Relaxed structures from a DFT study of a vacancy of Sn next to interstitial H in SnO2 (P42/mnm)

They can include metastable forms, forms that only their symmetry keeps from distorting, and reference structures, such as a clean host or a free molecule. Many lattices were held, and may come from another functional. Learned potentials proposed many of the starting structures, and made any amorphous part.

A supercell with the defect (1 H, 48 O and 23 Sn atoms, charge -3), relaxed in r2SCAN:
72
Lattice="0 0 -9.602 -9.5191 0 3.2007 4.7596 9.5191 0" pbc="T T T"
O -0.93 0.956 -8.023
Sn -2.409 2.408 -8.013
O 0.925 3.833 -8.022
O -0.916 5.682 -8
Sn 2.43 7.101 -8.006
O 0.911 8.54 -8.017
Sn -9.509 0.013 -6.394
Sn -0.029 0.009 -6.407
O -8.037 1.448 -6.373
O -3.259 1.378 -6.447
O -6.226 3.289 -6.42
O -1.403 3.281 -6.443
Sn 0.031 4.754 -6.404
O -3.28 6.215 -6.419
O 1.424 6.245 -6.398
O -1.47 8.056 -6.375
O 3.248 8.131 -6.398
Sn 0.027 9.466 -6.4
Sn -4.757 4.756 -6.281
O -3.799 3.759 -4.878
O -5.711 5.752 -4.895
O -5.643 0.912 -4.826
O -0.936 0.962 -4.796
Sn -7.069 2.417 -4.757
Sn -2.412 2.409 -4.827
O 0.907 3.825 -4.779
O -0.908 5.68 -4.818
Sn -2.436 7.083 -4.755
Sn 2.425 7.098 -4.793
O -3.865 8.588 -4.807
O 0.949 8.565 -4.792
Sn -0.007 0.023 -3.206
O -8.088 1.413 -3.205
O -3.265 1.412 -3.194
O -6.222 3.258 -3.179
O -1.44 3.288 -3.197
Sn -0.022 4.771 -3.197
O -3.254 6.204 -3.182
O 1.41 6.239 -3.169
O -1.442 8.104 -3.202
O 3.265 8.136 -3.168
Sn 0.008 9.517 -3.205
H -4.173 4.139 -2.416
O -5.668 0.912 -1.582
O -0.874 0.975 -1.594
Sn -7.104 2.406 -1.631
Sn -2.372 2.37 -1.617
O -3.836 3.805 -1.557
O 0.916 3.815 -1.604
O -0.925 5.676 -1.585
Sn -2.434 7.109 -1.634
Sn 2.387 7.138 -1.59
O -3.871 8.603 -1.589
O 0.924 8.59 -1.6
O -5.706 5.737 -1.483
O -8.044 1.449 -0.013
O -3.298 1.442 -0.014
O -6.213 3.283 0.024
O -1.468 3.315 -0.016
Sn -4.825 4.82 0
Sn 0.006 4.762 -0.003
O -3.284 6.203 0.025
O 1.397 6.256 -0.02
O -1.479 8.057 -0.019
O 3.249 8.162 -0.024
Sn 0.003 9.489 -0.003
O -5.675 0.892 1.604
Sn -7.133 2.363 1.608
O -3.867 3.846 1.583
Sn -2.374 7.138 1.607
O -3.832 8.607 1.597
O -5.686 5.703 1.651

A supercell with the defect (1 H, 48 O and 23 Sn atoms, charge -3), relaxed in HSE06:
72
Lattice="0 0 -9.602 -9.5191 0 3.2007 4.7596 9.5191 0" pbc="T T T"
O -0.933 0.947 -8.025
Sn -2.407 2.408 -8.014
O 0.922 3.837 -8.023
O -0.915 5.681 -8.002
Sn 2.428 7.1 -8.006
O 0.914 8.547 -8.016
Sn -9.512 0.01 -6.394
Sn -0.032 0.004 -6.407
O -8.042 1.449 -6.379
O -3.255 1.381 -6.45
O -6.231 3.282 -6.42
O -1.399 3.277 -6.446
Sn 0.032 4.754 -6.405
O -3.276 6.222 -6.416
O 1.429 6.243 -6.397
O -1.466 8.057 -6.381
O 3.254 8.118 -6.397
Sn 0.029 9.471 -6.402
Sn -4.758 4.757 -6.284
O -3.787 3.755 -4.908
O -5.724 5.752 -4.919
O -5.642 0.909 -4.828
O -0.939 0.954 -4.796
Sn -7.079 2.409 -4.762
Sn -2.408 2.408 -4.83
O 0.903 3.827 -4.779
O -0.904 5.679 -4.819
Sn -2.427 7.092 -4.758
Sn 2.422 7.098 -4.79
O -3.864 8.592 -4.809
O 0.952 8.573 -4.794
Sn -4.749 0.002 -3.205
Sn -0.009 0.019 -3.206
O -8.098 1.408 -3.205
O -3.268 1.422 -3.194
O -6.244 3.234 -3.182
O -1.444 3.289 -3.197
Sn -0.023 4.772 -3.197
O -3.233 6.228 -3.183
O 1.406 6.244 -3.166
O -1.434 8.109 -3.202
O 3.262 8.133 -3.166
H -4.162 4.14 -2.396
O -5.667 0.91 -1.581
O -0.877 0.967 -1.597
Sn -7.112 2.4 -1.631
Sn -2.368 2.368 -1.616
O 0.913 3.818 -1.603
O -0.924 5.672 -1.585
Sn -2.426 7.116 -1.631
Sn 2.385 7.138 -1.589
O -3.871 8.606 -1.586
O 0.926 8.598 -1.598
O -3.828 3.806 -1.54
O -5.718 5.739 -1.455
O -8.047 1.45 -0.011
O -3.294 1.445 -0.013
O -6.219 3.28 0.022
O -1.464 3.308 -0.016
Sn -4.826 4.821 0.008
Sn 0.006 4.763 -0.004
O -3.283 6.211 0.024
O 1.394 6.26 -0.021
O -1.477 8.057 -0.016
O 3.25 8.154 -0.025
Sn 0.005 9.492 -0.003
O -5.673 0.892 1.601
Sn -7.133 2.364 1.607
O -3.865 3.85 1.581
Sn -2.374 7.137 1.607
O -3.834 8.609 1.598
O -5.689 5.7 1.652

A supercell with the defect (1 H, 48 O and 23 Sn atoms, charge -3), relaxed in PBEsol:
72
Lattice="0 0 -9.602 -9.5191 0 3.2007 4.7596 9.5191 0" pbc="T T T"
O -0.922 0.969 -8.023
Sn -2.413 2.411 -8.015
O 0.918 3.825 -8.02
O -0.907 5.69 -8.001
Sn 2.441 7.096 -8.007
O 0.903 8.525 -8.019
Sn -9.509 0.016 -6.394
Sn -0.032 0.014 -6.406
O -8.025 1.441 -6.369
O -3.251 1.372 -6.448
O -6.237 3.301 -6.419
O -1.418 3.293 -6.441
Sn 0.031 4.756 -6.404
O -3.268 6.203 -6.417
O 1.432 6.242 -6.399
O -1.481 8.063 -6.371
O 3.233 8.144 -6.399
Sn 0.031 9.459 -6.4
Sn -4.755 4.755 -6.277
O -5.677 5.761 -4.865
O -5.628 0.92 -4.827
O -0.929 0.975 -4.797
Sn -7.064 2.417 -4.755
Sn -2.421 2.413 -4.828
O -3.828 3.754 -4.845
O 0.899 3.817 -4.781
O -0.899 5.688 -4.816
Sn -2.44 7.081 -4.752
Sn 2.433 7.093 -4.793
O -3.878 8.579 -4.805
O 0.944 8.553 -4.79
Sn -0.01 0.027 -3.207
O -8.075 1.406 -3.206
O -3.252 1.398 -3.195
O -6.221 3.278 -3.179
O -1.448 3.293 -3.199
Sn -0.022 4.769 -3.197
O -3.254 6.182 -3.182
O 1.427 6.226 -3.172
O -1.456 8.111 -3.202
O 3.257 8.142 -3.169
Sn 0.009 9.513 -3.205
H -4.195 4.136 -2.441
O -5.656 0.919 -1.584
O -0.863 0.989 -1.593
Sn -7.101 2.407 -1.633
Sn -2.378 2.374 -1.619
O -3.856 3.798 -1.568
O 0.907 3.805 -1.604
O -0.916 5.684 -1.585
Sn -2.438 7.107 -1.635
Sn 2.39 7.138 -1.59
O -3.884 8.595 -1.59
O 0.915 8.577 -1.601
O -5.678 5.739 -1.513
O -8.032 1.441 -0.016
O -3.292 1.436 -0.015
O -6.221 3.291 0.024
O -1.481 3.324 -0.018
Sn -4.828 4.823 -0.004
Sn 0.007 4.761 -0.003
O -3.274 6.193 0.025
O 1.412 6.245 -0.017
O -1.49 8.064 -0.022
O 3.237 8.173 -0.024
Sn 0.003 9.486 -0.003
O -5.666 0.896 1.605
Sn -7.133 2.359 1.608
O -3.88 3.843 1.585
Sn -2.372 7.14 1.608
O -3.841 8.601 1.597
O -5.674 5.711 1.655

A supercell with the defect (1 H, 48 O and 23 Sn atoms, charge -3), relaxed in RPBE:
72
Lattice="0 0 -9.602 -9.5191 0 3.2007 4.7596 9.5191 0" pbc="T T T"
O -0.899 1.002 -8.024
Sn -2.419 2.413 -8.015
O 0.897 3.796 -8.018
O -0.886 5.713 -8.002
Sn 2.454 7.095 -8.004
O 0.882 8.494 -8.021
Sn -9.504 0.02 -6.393
Sn -0.029 0.024 -6.406
O -3.237 1.349 -6.448
O -8 1.421 -6.363
O -6.261 3.337 -6.422
O -1.448 3.323 -6.436
Sn 0.031 4.756 -6.403
O -3.243 6.169 -6.422
O 1.453 6.22 -6.4
O -1.505 8.083 -6.364
O 3.211 8.18 -6.398
Sn 0.031 9.45 -6.399
Sn -4.754 4.756 -6.267
O -5.608 0.942 -4.826
O -0.908 1.007 -4.799
Sn -7.05 2.429 -4.75
Sn -2.433 2.413 -4.826
O -3.874 3.723 -4.816
O 0.883 3.796 -4.781
O -0.882 5.712 -4.815
O -5.623 5.795 -4.833
Sn 2.444 7.091 -4.796
O 0.922 8.52 -4.787
O -3.899 8.556 -4.803
Sn -2.456 7.067 -4.747
Sn -0.007 0.033 -3.208
O -8.042 1.389 -3.207
O -3.231 1.362 -3.195
O -6.226 3.336 -3.179
O -1.468 3.315 -3.201
Sn -0.022 4.77 -3.197
O -3.255 6.131 -3.182
O 1.46 6.193 -3.174
O -1.489 8.125 -3.203
O 3.243 8.165 -3.17
Sn 0.003 9.502 -3.206
H -4.208 4.114 -2.455
O -5.636 0.943 -1.588
O -0.839 1.018 -1.592
Sn -7.089 2.42 -1.639
Sn -2.384 2.374 -1.622
O -3.888 3.772 -1.587
O 0.888 3.78 -1.605
O -0.891 5.713 -1.585
Sn -2.452 7.093 -1.641
Sn 2.395 7.138 -1.589
O 0.888 8.542 -1.601
O -3.904 8.572 -1.593
O -5.635 5.766 -1.542
O -8.008 1.421 -0.023
O -3.279 1.414 -0.017
O -6.236 3.317 0.025
O -1.508 3.353 -0.021
Sn -4.83 4.829 -0.01
Sn 0.009 4.758 -0.003
O -3.252 6.161 0.028
O 1.447 6.21 -0.013
O -1.515 8.086 -0.029
O 3.218 8.202 -0.023
Sn 0 9.482 -0.003
O -5.651 0.915 1.608
Sn -7.134 2.357 1.608
O -3.903 3.821 1.587
Sn -2.367 7.143 1.607
O -3.857 8.58 1.597
O -5.648 5.738 1.658
